Relaxed surfaces of V3Ni2FeSi3 (Amm2)

Miller indices refer to the conventional cell with roughly a = 3.6 Å, b = 10.3 Å, c = 5.8 Å. A slab's termination, or an adsorbate's site, needn't be the most stable one. Unless it was free, the lattice is the bulk crystal's, which may come from another functional.

A (102) slab (6 Fe, 12 Ni, 18 Si and 18 V atoms, net moment 3.9 μB), relaxed in r2SCAN with the first 18 atoms held:
54
Lattice="6.9396 0 0 -0.7201 6.9021 0 0 0 27.3246" pbc="T T F"
Si 3.659 1.446 11.882
Si 1.058 3.789 11.882
V 6.057 2.187 12.076
V 1.547 6.252 12.076
Ni 6.099 4.871 12.498
Ni 4.212 6.572 12.498
V 3.455 3.835 12.733
Si 0.144 0.16 13.141
Fe 1.731 1.921 13.114
Si 5.478 3.464 14.184
Si 2.877 5.807 14.184
V 4.086 1.368 14.377
V 0.936 4.205 14.377
Ni 6.75 1.688 14.8
Ni 0.978 6.889 14.8
V 5.274 5.853 15.034
Si 1.962 2.178 15.442
Fe 3.55 3.94 15.416
Si 6.276 4.254 7.21
Si 3.58 6.683 7.21
V 4.919 2.123 7.62
V 1.601 5.113 7.62
Ni 2.411 0.812 7.95
Ni 0.557 2.482 7.95
V 6.042 6.705 8.139
Si 2.712 3.01 8.402
Fe 4.323 4.797 8.429
Si 6.195 1.767 9.63
Si 1.114 6.345 9.63
V 4.261 0.166 9.772
V -0.277 4.255 9.772
Ni 4.252 2.851 10.167
Ni 2.394 4.525 10.167
V 1.659 1.842 10.419
Si 4.531 5.029 10.839
Fe 6.112 6.783 10.806
Si 5.443 0.928 16.462
Si 0.358 5.51 16.462
V 5.954 3.382 16.72
V 2.746 6.273 16.72
Ni 3.508 1.973 17.115
Ni 1.598 3.694 17.115
V 0.918 1.019 17.416
Si 3.806 4.224 17.65
Fe 5.42 6.014 17.779
V 5.3 1.254 18.918
V 0.697 5.401 18.918
Si 2.913 0.534 18.967
Si 0.229 2.953 18.967
Ni 5.228 3.939 19.337
Ni 3.376 5.608 19.337
V 2.681 2.975 19.442
Fe 0.742 0.823 19.768
Si 5.44 6.037 20.193

A (122) slab (12 Fe, 24 Ni, 36 Si and 36 V atoms), relaxed in r2SCAN with the first 36 atoms held:
108
Lattice="9.291 0 0 -3.8574 11.2913 0 0 0 26.4995" pbc="T T F"
V -0.272 1.26 11.546
Si 5.452 4.961 11.483
V -2.2 6.906 11.546
Si 3.523 10.607 11.483
Ni 2.268 0.005 11.85
V 2.963 4.703 11.81
Ni 0.339 5.65 11.85
V 1.034 10.348 11.81
Si 4.072 1.427 11.919
Fe 6.444 1.416 11.894
Si 2.143 7.072 11.919
Fe 4.515 7.061 11.894
Si 0.807 3.45 12.157
V 7.608 3.866 12.184
Si -1.122 9.096 12.157
V 5.68 9.512 12.184
Ni 4.985 3.263 12.915
Ni 3.056 8.909 12.915
Si 0.807 0.253 13.584
V 2.445 2.198 13.648
Si -1.122 5.899 13.584
V 0.516 7.844 13.648
V 5.68 5.641 13.912
V 3.751 11.286 13.912
Ni 4.985 0.943 13.951
Fe -0.13 2.354 13.996
Si 6.789 2.365 14.02
Ni 3.056 6.588 13.951
Fe -2.059 7.999 13.996
Si 4.86 8.01 14.02
Si 3.523 4.388 14.259
V 1.034 4.804 14.285
Si 1.595 10.034 14.259
V -0.895 10.45 14.285
Ni 7.702 4.201 15.017
Ni 5.773 9.847 15.017
Si 0.056 2.993 7.205
Si -1.872 8.638 7.205
V 1.656 4.953 7.492
V -0.272 10.599 7.492
Si 5.987 5.139 7.648
Si 4.058 10.785 7.648
V 6.824 2.805 7.741
Ni 4.2 3.804 7.722
Fe -0.839 5.121 7.703
V 4.895 8.45 7.741
Ni 2.272 9.45 7.722
Fe -2.768 10.766 7.703
Si 4.627 1.588 7.79
Si 2.699 7.234 7.79
V 2.168 2.028 8.057
V 0.239 7.673 8.057
Ni 8.824 1.321 8.648
Ni 6.895 6.966 8.648
V 6.288 0.357 9.367
Si 2.762 4.018 9.426
V 4.359 6.003 9.367
Si 0.833 9.664 9.426
V 0.246 3.775 9.682
V -1.682 9.421 9.682
Si 1.335 0.501 9.839
Fe 3.747 0.495 9.782
Ni 6.909 4.704 9.756
Si -0.594 6.147 9.839
Fe 1.818 6.141 9.782
Ni 4.981 10.349 9.756
Si 7.412 2.5 10.075
V 4.922 2.904 10.051
Si 5.483 8.146 10.075
V 2.993 8.549 10.051
Ni 2.263 2.319 10.827
Ni 0.334 7.965 10.827
Si 3.499 1.176 15.663
V 5.175 3.103 15.745
Si 1.57 6.821 15.663
V 3.246 8.749 15.745
V 1.017 0.912 16.053
Ni 7.659 1.899 16.057
Si 0.238 3.305 16.116
V -0.912 6.558 16.053
Ni 5.73 7.545 16.057
Si -1.691 8.951 16.116
Fe 2.688 3.341 16.22
Fe 0.759 8.987 16.22
Si 6.183 5.317 16.301
Si 4.255 10.962 16.301
V 5.609 0.111 16.461
V 3.68 5.756 16.461
Ni 1.091 5.133 17.185
Ni -0.838 10.779 17.185
V 7.833 4.105 17.748
V 5.904 9.75 17.748
Si 6.207 2.248 17.911
Si 4.278 7.893 17.911
V 3.68 1.881 18.004
Fe 5.014 4.211 17.997
V 1.751 7.527 18.004
Fe 3.085 9.856 17.997
Ni 1.052 2.686 18.105
Ni -0.877 8.331 18.105
V 8.323 0.948 18.377
V 6.394 6.594 18.377
Si 2.704 4.165 18.513
Si 0.776 9.811 18.513
Si 1.506 0.543 18.579
Si -0.423 6.188 18.579
Ni 5.681 0.403 18.971
Ni 3.753 6.048 18.971
